Relaxed structures: amorphous SiO2/HfO2 with an oxide layer of 75% Lu and 25% Ta

Each slab has the added oxide between SiO2 below and HfO2 above. Learned potentials melted, quenched and relaxed it. DFT then relaxed only its middle, for up to 12 steps.

A slab (Hf24Lu6O110Si24Ta2), relaxed in r2SCAN:
166
Lattice="10.5 0 0 0 10.5 0 0 0 29" pbc="T T F"
O 6.755 5.609 5.189
O 3.919 6.022 5.179
O 9.316 6.219 5.196
O 10.026 8.776 5.195
O 8.464 3.611 5.363
O 1.366 6.71 5.362
O 8.96 0.891 5.578
Si 8.218 5.173 5.762
Si 10.4 7.28 5.763
O 2.693 2.35 5.876
O 5.055 3.831 5.93
Si 5.292 5.45 5.862
O 0.951 0.298 6.043
Si 9.948 10.167 6.045
Si 2.692 6.386 6.213
Si 8.991 2.382 6.282
Si 4.161 2.634 6.548
O 4.995 1.237 6.57
Si 1.38 1.749 6.641
O 0.071 2.704 6.555
O 3.12 7.67 7.107
O 5.401 6.365 7.229
O 5.299 9.043 7.181
O 2.547 5.173 7.306
O 8.339 5.241 7.381
O 10.437 7.407 7.394
O 9.418 9.768 7.544
O 8.08 2.36 7.636
Si 5.199 0.071 7.696
Si 4.609 7.704 7.764
O 3.86 3.095 8.07
O 1.715 1.569 8.205
O 6.625 0.3 8.404
Si 9.597 8.398 8.394
Si 3.162 4.442 8.634
O 3.906 0.121 8.675
O 8.208 7.57 8.663
Si 8.342 5.941 8.822
Si 7.548 1.532 8.971
Si 2.557 0.708 9.285
O 4.933 7.562 9.358
O 4.322 5.101 9.499
O 1.831 4.476 9.555
O 9.691 5.417 9.553
O 6.956 5.597 9.597
O 8.899 1.251 9.818
O 1.883 9.821 9.777
O 10.095 8.722 9.86
Si 5.473 6.127 10
O 6.584 2.158 10.167
Si 0.428 4.692 10.326
O 2.744 1.687 10.53
O 0.023 3.176 10.675
Si 0.64 9.543 10.753
Si 9.787 1.793 11.09
O 0.197 0.455 11.353
O 0.717 5.727 11.578
O 5.375 6.124 11.596
Si 6.35 1.81 11.757
Si 3.305 2.003 11.998
O 0.912 8.514 11.961
O 4.786 1.255 12.062
O 3.483 3.588 12.113
O 7.107 0.488 12.371
Si 1.288 7.011 12.385
O 9.133 2.11 12.494
O 2.874 6.943 12.498
O 6.522 3.154 12.629
Hf 4.006 5.339 12.761
O 2.343 1.442 13.162
O 8.021 5.844 13.446
Lu 5.655 9.807 13.475
O 0.725 6.933 13.953
O 6.59 8.062 13.977
Lu 8.69 0.926 14.097
Hf 7.039 4.269 14.18
O 5.143 5.081 14.312
Si 7.653 7.002 14.549
O 2.54 4.968 14.61
O 0.075 10.199 14.603
O 4.028 0.049 14.774
O 6.742 0.316 15.008
Hf 1.994 0.828 14.997
O 8.402 2.953 15.034
Si 1.178 5.708 15.024
O 8.9 7.842 15.244
O 10.389 4.8 15.29
O 5.778 2.915 15.539
O 0.534 2.134 15.626
Hf 0.205 8.455 15.617
O 7.133 5.953 15.711
Hf 5.234 1.115 15.994
Lu 4.113 4.168 16.019
O 3.179 2.134 16.305
O 1.391 6.736 16.273
O 1.921 9.664 16.285
Ta 9.778 3.292 16.364
O 8.872 1.801 17.502
O 8.43 4.336 17.625
O 0.142 8.523 17.746
O 0.524 3.979 17.817
Lu 7.018 6.176 17.82
O 5.607 7.696 17.792
O 5.919 1.232 17.894
O 5.744 4.345 17.894
O 3.073 4.473 17.912
O 0.76 0.977 18.064
Ta 1.761 9.761 18.22
Hf 7.24 2.813 18.3
Hf 2.059 2.611 18.367
Lu 1.975 6.32 18.358
O 3.199 0.528 18.533
O 2.933 8.323 18.608
O 8.667 6.622 19.1
Hf 9.756 1.133 19.491
Lu 9.73 4.633 19.507
Hf 4.783 7.843 19.504
Hf 4.815 1.045 19.611
Hf 4.565 4.526 19.575
Hf 9.698 8.2 19.605
O 8.737 9.913 19.55
O 3.505 2.74 19.737
O 8.559 2.736 19.831
O 3.507 6.191 19.794
O 0.622 6.346 19.947
O 0.775 2.675 20.011
O 5.999 2.754 20.016
O 6.014 6.154 19.996
O 0.848 9.69 19.986
O 5.554 9.724 20.019
O 4.796 0.997 21.678
O 10.046 1.002 21.676
O 4.8 4.497 21.679
O 10.049 4.503 21.677
O 4.802 8.002 21.681
O 10.053 7.995 21.679
O 2.071 0.996 21.872
O 7.32 0.998 21.875
O 2.075 4.497 21.874
O 7.324 4.498 21.873
O 2.079 7.996 21.872
O 7.327 7.995 21.874
Hf 0.957 2.747 22.159
Hf 6.206 2.748 22.162
Hf 0.959 6.248 22.163
Hf 6.21 6.247 22.163
Hf 0.959 9.745 22.159
Hf 6.207 9.746 22.163
Hf 3.542 0.995 23.261
Hf 8.791 0.997 23.26
Hf 3.542 4.495 23.262
Hf 8.794 4.497 23.262
Hf 3.545 7.996 23.264
Hf 8.796 7.996 23.262
O 4.833 2.746 23.631
O 10.084 2.749 23.628
O 4.837 6.244 23.632
O 10.088 6.247 23.634
O 4.837 9.748 23.636
O 10.086 9.749 23.627
O 2.393 2.744 23.688
O 7.643 2.749 23.689
O 2.396 6.247 23.692
O 7.647 6.247 23.691
O 2.395 9.745 23.688
O 7.645 9.745 23.689

A slab (Hf24Lu6O110Si24Ta2), relaxed in r2SCAN:
166
Lattice="10.5 0 0 0 10.5 0 0 0 29" pbc="T T F"
O 10.09 9.16 5.097
O 9.346 1.275 5.181
O 10.116 6.56 5.166
O 9.196 4.045 5.313
O 2.081 8.043 5.406
Si 0.441 7.893 5.678
O 7.469 5.895 5.847
Si 9.2 10.285 5.873
Si 9.087 5.543 5.958
O 4.703 9.292 5.997
O 7.614 9.796 5.969
Si 9.341 2.633 6.102
O 5.853 1.203 6.163
O 4.55 5.86 6.153
Si 3.198 8.731 6.479
Si 6.062 10.117 6.508
O 5.995 3.833 6.624
Si 6.083 5.442 6.62
O 0.166 2.857 7.004
Si 6.465 2.39 7.106
O 8.076 2.392 7.081
O 2.293 9.936 7.073
O 0.282 7.858 7.32
O 10.027 10.475 7.278
O 1.754 5.787 7.421
Si 3.392 6.002 7.355
O 9.614 5.577 7.534
O 3.493 7.612 7.631
Si 1.002 10.329 7.972
O 6.267 6.156 8.063
Si 0.398 6.431 8.13
O 6.15 9.936 8.125
O 3.85 4.76 8.324
Si 0.568 2.601 8.546
O 1.461 1.271 8.554
O 6.029 2.026 8.624
O 1.519 3.762 9.071
Si 6.414 0.568 9.282
O 9.694 2.665 9.364
O 0.772 9.522 9.382
O 7.995 0.633 9.589
Si 2.972 4.216 9.575
Si 6.568 6.021 9.637
O 0.461 6.548 9.72
O 7.96 6.782 10.019
O 6.611 4.499 10.205
Si 8.921 1.701 10.369
O 3.68 3.032 10.37
O 5.355 6.812 10.375
O 2.684 5.454 10.57
O 5.74 0.266 10.718
Si 0.095 9.826 10.812
Si 1.153 5.771 11.004
O 10.045 0.812 11.097
O 9.383 8.789 11.058
O 8.091 2.61 11.409
Si 8.396 7.565 11.376
O 0.285 4.567 11.516
Si 6.865 3.689 11.607
O 4.317 8.872 11.659
Si 5.365 7.63 11.756
Si 3.98 2.637 11.909
O 3.639 1.03 12.015
O 6.946 8.144 12
O 1.213 9.694 11.992
Si 4.784 10.397 11.993
O 5.581 2.834 12.076
O 1.406 6.842 12.225
O 8.981 6.67 12.563
O 7.366 4.628 12.787
O 3.171 3.393 13.056
O 5.112 6.747 13.058
Lu 9.557 4.496 13.184
Ta 1.39 8.355 13.278
O 5.331 10.313 13.553
O 10.321 2.385 13.861
Lu 7.274 6.641 14.046
O 2.937 8.393 14.315
Lu 1.919 2.61 14.505
O 0.863 4.979 14.453
O 0.049 8.339 14.452
O 7.748 2.214 14.71
Lu 7.065 10.498 14.85
Lu 4.111 6.309 14.888
Si 9.334 1.817 15.02
O 8.621 5.226 15.088
O 2.689 0.772 15.19
O 5.929 5.376 15.209
O 7.596 8.437 15.175
O 9.24 0.22 15.259
Hf 3.994 9.863 15.429
Hf 7.13 3.948 15.788
O 4.968 7.918 15.811
Ta 0.962 5.364 16.238
O 9.752 2.632 16.333
O 2.274 3.765 16.328
Lu 9.42 8.743 16.289
O 5.655 10.432 16.359
O 2.546 6.443 16.464
O 5.482 3.088 16.553
O 0.159 6.979 16.882
Hf 5.995 8.37 17.501
O 3.619 9.253 17.553
O 7.743 4.133 17.739
O 7.765 9.29 17.73
O 0.502 9.447 17.678
O 0.34 4.397 17.85
Hf 1.911 8.035 17.799
O 7.553 1.595 17.981
Hf 2.178 2.976 18.21
O 6.411 6.622 18.221
Hf 9.287 2.688 18.312
O 0.763 1.68 18.443
Hf 5.794 2.566 18.398
O 3.733 1.75 18.498
O 1.744 6.868 19.274
Hf 7.588 0.001 19.38
Hf 7.467 5.391 19.356
O 9.115 6.495 19.404
Hf 4.066 10.401 19.377
O 5.622 9.065 19.477
Hf 0.292 10.409 19.464
Hf 0.296 5.555 19.572
O 5.782 0.997 19.712
O 9.212 1.206 19.703
O 2.009 3.966 19.846
O 5.926 3.959 19.793
O 2.203 9.539 19.788
O 9.216 3.963 19.895
O 9.229 9.247 19.938
O 0.444 5.136 21.528
O 3.96 5.133 21.529
O 7.448 5.139 21.53
O 0.449 10.389 21.53
O 3.96 10.383 21.535
O 7.46 10.388 21.532
O 0.449 2.613 21.721
O 3.952 2.607 21.719
O 7.45 2.612 21.723
O 0.455 7.863 21.717
O 3.957 7.86 21.722
O 7.456 7.861 21.728
Hf 2.201 3.726 22.009
Hf 5.701 3.73 22.013
Hf 9.198 3.731 22.012
Hf 2.205 8.979 22.014
Hf 5.708 8.979 22.017
Hf 9.205 8.983 22.014
Hf 0.45 1.146 23.113
Hf 3.953 1.145 23.114
Hf 7.452 1.145 23.114
Hf 0.451 6.396 23.108
Hf 3.954 6.393 23.111
Hf 7.454 6.393 23.115
O 2.201 2.295 23.539
O 5.698 2.296 23.543
O 9.2 2.297 23.541
O 2.202 5.103 23.473
O 5.703 5.104 23.487
O 9.199 5.105 23.483
O 2.202 7.543 23.539
O 5.702 7.545 23.544
O 9.208 7.546 23.541
O 2.202 10.354 23.481
O 5.709 10.355 23.485
O 9.205 10.355 23.488

A slab (Hf24Lu6O110Si24Ta2), relaxed in r2SCAN:
166
Lattice="10.5 0 0 0 10.5 0 0 0 29" pbc="T T F"
O 8.869 8.301 5.203
O 10.175 5.834 5.324
O 0.759 0.532 5.46
O 0.396 3.266 5.506
O 6.502 7.397 5.45
O 6.655 10.052 5.453
O 6.299 2.237 5.59
O 8.28 4 5.604
O 0.887 8.255 5.765
Si 7.415 8.677 5.847
Si 10.03 7.358 5.891
Si 9.808 4.388 5.999
O 5.803 4.938 6.002
Si 6.811 3.659 6.196
Si 0.844 1.93 6.311
Si 6.358 0.833 6.434
Si 0.954 9.727 6.446
Si 6.037 6.415 6.645
O 2.39 1.992 6.874
O 2.43 9.941 7.114
O 4.859 0.7 7.15
O 7.738 0.859 7.333
O 4.779 7.23 7.287
O 10.222 1.77 7.511
O 9.678 7.114 7.454
O 7.6 8.695 7.49
O 10.159 9.803 7.468
Si 3.263 0.778 7.585
O 9.866 4.404 7.614
O 6.827 3.411 7.793
O 7.197 6.24 7.804
Si 9.21 0.554 7.98
Si 8.287 7.394 8.222
O 2.878 5.903 8.355
O 4.265 3.652 8.611
Si 3.914 7.117 8.63
Si 5.819 3.429 9.023
O 1.584 3.787 8.951
Si 10.489 4.06 9.1
O 3.317 0.916 9.202
Si 2.981 4.524 9.155
O 3.166 8.384 9.261
O 9.012 0.516 9.609
O 5.775 1.96 9.789
O 4.952 6.665 9.848
O 8.417 7.376 9.805
O 10.075 2.76 10.013
O 6.497 4.424 10.05
O 10.112 5.348 9.998
Si 4.333 1.366 10.411
Si 10.213 1.22 10.59
O 1.041 0.366 10.7
O 3.301 4.898 10.692
Si 9.169 6.357 10.858
Lu 2.791 9.487 11.017
O 4.863 0.023 11.115
Si 4.338 6.043 11.208
O 3.588 2.321 11.44
Lu 7.164 1.157 11.508
Si 6.777 4.549 11.644
O 8.12 5.44 11.746
O 9.911 7.27 11.896
O 9.384 1.285 12.021
O 3.511 7.2 12.038
O 5.485 5.404 12.177
O 6.834 3.062 12.26
O 2.793 5.011 13.243
O 2.958 9.887 13.191
O 7.22 0.369 13.439
Lu 3.215 2.986 13.371
Si 2.811 6.592 13.45
O 1.398 7.413 13.584
O 5.305 9.235 13.857
Hf 10.035 1.459 14.005
Lu 9.66 7.042 13.952
O 4.669 1.431 14.197
O 1.13 2.816 14.196
Si 4.142 10.365 14.198
Si 6.803 9.526 14.311
O 0.692 10.492 14.28
O 8.066 8.553 14.378
O 8.628 3.026 14.531
O 10.449 5.182 14.77
O 3.543 7.094 14.787
O 8.013 5.881 14.938
Hf 1.777 8.92 14.939
Lu 6.975 1.726 15.228
Si 1.008 4.062 15.298
O 8.949 0.736 15.51
O 10.379 8.33 15.605
O 3.44 10.095 15.646
O 2.456 4.435 15.824
Ta 8.655 4.486 15.838
O 6.718 10.016 15.886
Hf 8.837 9.345 16.293
O 6.982 3.513 16.429
O 10.497 3.58 16.524
Lu 3.194 6.244 16.728
O 2.26 8.213 16.781
O 7.96 7.968 17.55
O 1.555 0.394 17.741
O 8.603 5.157 17.771
O 5.012 5.682 17.803
Hf 3.141 9.714 17.807
O 5.002 0.283 17.924
O 8.219 0.004 17.957
O 1.356 5.96 18.038
O 4.708 8.246 18.201
Hf 6.258 4.111 18.252
Hf 6.491 9.321 18.323
O 4.616 3.099 18.462
Hf 0.283 4.182 18.51
O 9.832 2.472 18.952
O 1.803 3.187 19.107
Hf 8.425 6.761 19.276
Hf 1.249 1.321 19.438
O 6.918 2.558 19.369
O 2.363 8.488 19.369
Hf 8.457 1.198 19.531
Hf 4.994 1.509 19.501
Hf 4.965 6.742 19.538
O 10.1 7.821 19.454
Ta 1.331 7.028 19.637
O 6.748 7.904 19.755
O 3.171 0.508 19.894
O 6.612 5.39 19.887
O 6.58 0.091 19.998
O 10.134 5.368 20.022
O 3.124 5.933 20.034
O 10.146 0.191 20.087
O 1.375 1.425 21.648
O 4.878 1.421 21.647
O 8.383 1.424 21.651
O 1.379 6.676 21.66
O 4.88 6.671 21.657
O 8.386 6.673 21.656
O 4.878 4.144 21.846
O 1.382 9.396 21.848
O 4.883 9.394 21.842
O 8.387 9.396 21.845
O 1.382 4.149 21.856
O 8.383 4.147 21.851
Hf 3.133 0.011 22.127
Hf 6.634 0.011 22.131
Hf 10.134 0.015 22.134
Hf 3.131 5.263 22.143
Hf 6.631 5.262 22.137
Hf 10.133 5.265 22.144
Hf 1.38 2.673 23.238
Hf 4.879 2.673 23.233
Hf 8.381 2.676 23.238
Hf 1.383 7.929 23.243
Hf 4.884 7.927 23.237
Hf 8.385 7.928 23.238
O 3.128 1.38 23.599
O 6.63 1.38 23.604
O 10.13 1.383 23.608
O 3.133 6.634 23.614
O 6.636 6.632 23.608
O 10.132 6.635 23.618
O 3.132 3.822 23.67
O 6.627 3.822 23.66
O 10.13 3.824 23.67
O 3.136 9.077 23.661
O 6.634 9.074 23.659
O 10.134 9.079 23.666

A slab (Hf24Lu6O110Si24Ta2), relaxed in r2SCAN:
166
Lattice="10.5 0 0 0 10.5 0 0 0 29" pbc="T T F"
O 4.819 0.511 5.199
O 2.461 5.691 5.363
O 5.513 8.206 5.351
O 10.147 10.12 5.439
O 2.208 0.648 5.527
O 5.112 5.533 5.54
O 7.657 6.452 5.505
O 1.726 8.403 5.466
O 7.354 10.024 5.467
O 3.628 3.132 5.553
O 10.402 6.494 5.733
Si 5.764 9.775 5.795
Si 3.611 1.467 5.876
Si 6.106 6.777 5.943
Si 1.202 9.896 5.946
Si 3.704 4.766 5.966
Si 1.471 6.856 6.001
Si 8.765 9.824 6.284
Si 8.962 6.721 6.475
O 8.879 8.307 6.88
O 5.441 9.821 7.402
O 8.666 0.412 7.474
O 3.866 1.414 7.476
O 6.324 6.992 7.549
O 8.414 3.063 7.621
O 3.632 4.993 7.587
O 1.766 6.825 7.61
O 1.096 9.805 7.55
O 8.94 5.704 7.755
Si 5.03 0.634 8.293
O 6.371 1.542 8.343
Si 7.987 1.631 8.271
Si 3.048 6.274 8.431
Si 8.961 4.293 8.551
O 4.09 7.516 8.63
O 1.23 1.627 8.771
O 0.04 3.918 8.912
Si 5.665 7.442 8.937
Si 1.174 0.003 8.991
O 6.096 8.8 9.729
O 4.698 0.71 9.839
O 8.37 1.361 9.828
Si 0.799 2.77 9.837
O 2.491 10.066 9.815
O 8.078 4.187 9.919
O 2.708 5.974 9.96
O 6.097 6.284 9.972
O 10.492 10.096 10.014
O 1.949 3.635 10.588
Si 3.557 0.22 10.832
O 0.251 1.928 11.129
Si 1.899 5.18 11.07
Si 7.835 1.004 11.319
O 0.479 5.886 11.288
O 8.479 6.656 11.318
Si 5.853 9.102 11.327
Si 6.863 6.436 11.393
Si 0.039 0.321 11.498
Si 7.81 3.924 11.526
O 4.245 9.386 11.6
O 6.617 10.489 11.581
O 7.325 2.43 11.913
O 3.212 1.249 11.986
O 6.657 4.958 12.034
O 9.044 0.31 12.128
O 6.28 7.766 12.12
Si 9.631 5.883 12.201
O 9.186 4.303 12.285
O 2.661 5.093 12.513
O 1.035 10.113 12.517
Lu 2.885 9.603 13.505
Lu 2.925 2.941 13.551
O 2.06 7.537 13.601
O 9.774 6.482 13.659
Si 2.885 6.181 13.803
O 4.465 6.359 13.965
O 5.747 9.654 14.138
O 3.424 0.969 14.576
Lu 5.675 1.359 14.66
O 4.644 3.356 14.673
Lu 0.019 8.208 14.713
O 7.789 1.627 15.004
O 1.407 2.78 15.014
O 2.509 5.211 15.044
O 6.812 4.973 15.209
O 1.58 9.626 15.181
O 8.283 8.318 15.26
Hf 4.99 5.223 15.566
Ta 6.568 8.964 15.696
Hf 1.791 1.004 15.797
O 9.366 3.838 16.019
Lu 8.45 5.906 15.999
O 5.66 7.396 16.096
O 0.118 6.752 16.207
O 10.255 0.731 16.277
O 5.831 0.206 16.362
Ta 8.873 2.064 16.419
Lu 0.91 4.654 16.388
O 2.1 1.314 17.704
O 7.516 1.676 17.748
O 4.615 5.521 17.719
O 7.378 6.062 17.805
O 7.066 8.976 17.825
O 1.944 5.747 17.854
O 9.759 8.947 17.925
O 1.724 8.94 18.123
O 4.581 9.021 18.05
O 9.893 5.314 18.2
O 4.725 2.087 18.342
O 9.972 2.153 18.344
Hf 0.482 7.217 18.32
Hf 5.711 7.252 18.271
Hf 0.411 0.096 18.413
Hf 5.685 0.325 18.393
Hf 3.163 5.538 19.357
Hf 3.138 1.819 19.459
Hf 8.401 5.585 19.462
Hf 3.195 8.93 19.524
Hf 8.397 8.928 19.468
Hf 8.433 1.887 19.566
O 4.345 7.169 19.762
O 9.587 7.28 19.812
O 4.287 0.145 19.895
O 9.555 0.109 19.864
O 7.066 0.241 19.942
O 2.414 3.692 19.86
O 7.616 3.724 19.935
O 1.763 0.231 19.994
O 1.838 7.125 19.971
O 7.036 7.275 19.973
O 3.072 1.951 21.638
O 3.067 5.449 21.637
O 3.073 8.964 21.639
O 8.325 1.951 21.655
O 8.32 5.455 21.655
O 8.329 8.961 21.656
O 0.542 1.951 21.842
O 5.799 1.953 21.848
O 0.54 5.45 21.838
O 5.794 5.455 21.841
O 0.545 8.953 21.843
O 5.8 8.956 21.847
Hf 1.66 0.203 22.124
Hf 6.914 0.204 22.141
Hf 1.656 3.701 22.121
Hf 6.91 3.704 22.137
Hf 1.654 7.202 22.12
Hf 6.909 7.204 22.138
Hf 9.576 1.949 23.238
Hf 4.319 1.952 23.228
Hf 9.574 5.449 23.237
Hf 4.318 5.452 23.226
Hf 4.322 8.956 23.226
Hf 9.579 8.951 23.238
O 3.028 0.208 23.599
O 8.283 0.203 23.617
O 3.025 3.704 23.595
O 8.278 3.702 23.611
O 3.026 7.205 23.589
O 8.279 7.204 23.612
O 0.226 0.2 23.659
O 5.469 0.203 23.66
O 0.221 3.7 23.656
O 5.465 3.706 23.656
O 0.222 7.197 23.654
O 5.464 7.203 23.657

A slab (Hf24Lu6O110Si24Ta2), relaxed in r2SCAN:
166
Lattice="10.5 0 0 0 10.5 0 0 0 29" pbc="T T F"
O 3.032 5.545 5.189
O 1.016 7.548 5.223
O 3.666 2.724 5.265
O 10.329 9.98 5.414
O 8.821 7.913 5.49
O 4.324 0.111 5.65
O 6.169 8.656 5.614
O 1.853 0.997 5.797
O 9.912 2.078 5.91
O 6.963 6.157 5.854
Si 2.386 6.914 5.871
O 3.54 8.05 5.851
Si 10.304 8.427 5.892
Si 3.625 4.202 5.955
Si 3.38 1.358 6.117
Si 0.332 0.782 6.232
Si 7.364 7.682 6.157
Si 4.714 9.126 6.195
O 7.902 3.769 6.342
O 5.187 4.408 6.322
O 10.488 4.592 6.634
Si 6.7 4.818 6.699
Si 9.413 3.357 6.777
O 2.556 3.998 7.178
O 1.871 6.428 7.354
O 10.494 8.426 7.522
Si 1.29 4.928 7.59
O 3.558 1.579 7.724
O 0.295 0.471 7.836
O 7.48 7.823 7.757
O 4.841 9.188 7.796
O 9.469 2.91 8.338
O 6.757 5.049 8.311
Si 10.331 9.633 8.611
O 4.723 3.605 8.938
O 8.763 9.682 8.97
Si 4.129 2.136 9.111
O 0.82 4.965 9.108
Si 7.708 8.486 9.186
Si 5.013 9.773 9.285
Si 5.634 4.794 9.436
O 5.099 0.886 9.522
O 6.386 9.135 9.816
O 4.561 5.978 9.866
Si 9.547 2.738 9.971
O 0.591 9.238 10.002
O 3.813 9.16 10.178
O 3.136 2.635 10.256
O 8.226 7.382 10.284
O 8.979 1.279 10.499
O 0.582 2.743 10.576
O 8.96 3.99 10.778
O 6.369 4.37 10.793
O 2.053 0.6 10.975
Lu 0.03 5.37 10.972
Si 1.949 2.173 11.198
Si 3.815 6.057 11.302
Si 1.144 9.873 11.401
O 2.236 5.731 11.568
Si 3.822 8.948 11.786
Si 8.904 0.393 11.874
Si 8.39 7.807 11.871
O 8.182 9.426 11.873
O 4.247 7.405 12.067
Si 5.732 3.934 12.195
O 2.222 8.969 12.233
O 4.326 4.805 12.281
O 9.851 7.206 12.266
O 10.434 10.475 12.31
O 5.544 2.377 12.375
O 4.934 9.941 12.432
O 2.2 2.664 12.699
O 7.271 7.14 12.835
O 8.028 1.281 12.913
O 0.286 4.617 13.14
Hf 2.299 4.558 13.341
O 6.727 4.555 13.319
Ta 5.97 0.739 13.462
Si 7.036 6.056 14.039
Lu 8.503 3.341 14.084
Lu 10.446 6.539 14.283
O 4.296 0.996 14.383
O 8.473 5.559 14.635
O 2.093 6.038 14.721
O 3.882 4.055 14.776
O 6.573 10.128 14.814
O 6.679 2.238 14.887
O 5.818 6.422 14.989
O 9.205 0.404 15.599
Ta 3.876 2.351 15.559
O 9.744 7.96 15.555
O 2.097 2.171 15.734
O 9.409 3.126 15.945
Lu 3.985 5.995 15.926
Hf 7.483 0.839 16.178
Lu 0.302 1.37 16.431
O 4.75 2.102 17.184
Hf 9.304 7.432 17.332
O 10.075 5.538 17.517
O 3.733 7.403 17.556
O 4.317 4.796 17.712
O 7.127 10.13 17.742
O 7.349 7.37 17.76
O 1.004 10.361 17.782
Hf 9.132 3.791 17.909
O 7.584 2.19 17.971
O 7.316 4.75 17.97
O 3.912 10.033 17.986
O 0.619 7.731 18.098
Lu 5.619 8.627 18.143
O 10.343 2.251 18.337
Hf 2.294 8.77 18.348
Hf 5.794 3.48 18.353
O 2.378 1.946 19.438
Hf 3.85 5.957 19.444
Hf 7.355 0.663 19.474
Hf 3.952 0.85 19.518
Hf 0.673 0.862 19.523
Hf 0.51 6.149 19.535
Hf 7.356 6.177 19.494
O 9.151 7.128 19.594
O 5.656 1.978 19.696
O 5.562 7.147 19.654
O 2.337 7.306 19.779
O 9.283 4.545 19.882
O 2.129 4.829 19.889
O 9.22 10.483 19.88
O 5.645 4.654 19.987
O 2.234 9.94 20.019
O 5.783 9.911 19.959
O 0.454 0.62 21.613
O 3.961 0.622 21.608
O 7.464 0.616 21.617
O 0.45 5.868 21.614
O 3.959 5.867 21.61
O 7.455 5.867 21.613
O 0.454 3.343 21.802
O 3.957 3.346 21.803
O 7.455 3.339 21.803
O 0.458 8.595 21.805
O 3.962 8.597 21.793
O 7.464 8.592 21.805
Hf 2.205 4.463 22.095
Hf 5.708 4.464 22.097
Hf 9.203 4.462 22.095
Hf 2.211 9.715 22.091
Hf 5.715 9.715 22.092
Hf 9.211 9.715 22.103
Hf 0.456 1.879 23.194
Hf 3.958 1.88 23.192
Hf 7.457 1.878 23.198
Hf 0.455 7.129 23.194
Hf 3.958 7.132 23.187
Hf 7.457 7.127 23.195
O 2.213 0.591 23.559
O 5.709 0.591 23.561
O 9.211 0.59 23.574
O 2.206 3.031 23.622
O 5.706 3.032 23.627
O 9.205 3.03 23.623
O 2.206 5.843 23.56
O 5.708 5.841 23.566
O 9.205 5.838 23.566
O 2.212 8.282 23.616
O 5.706 8.283 23.617
O 9.208 8.28 23.63
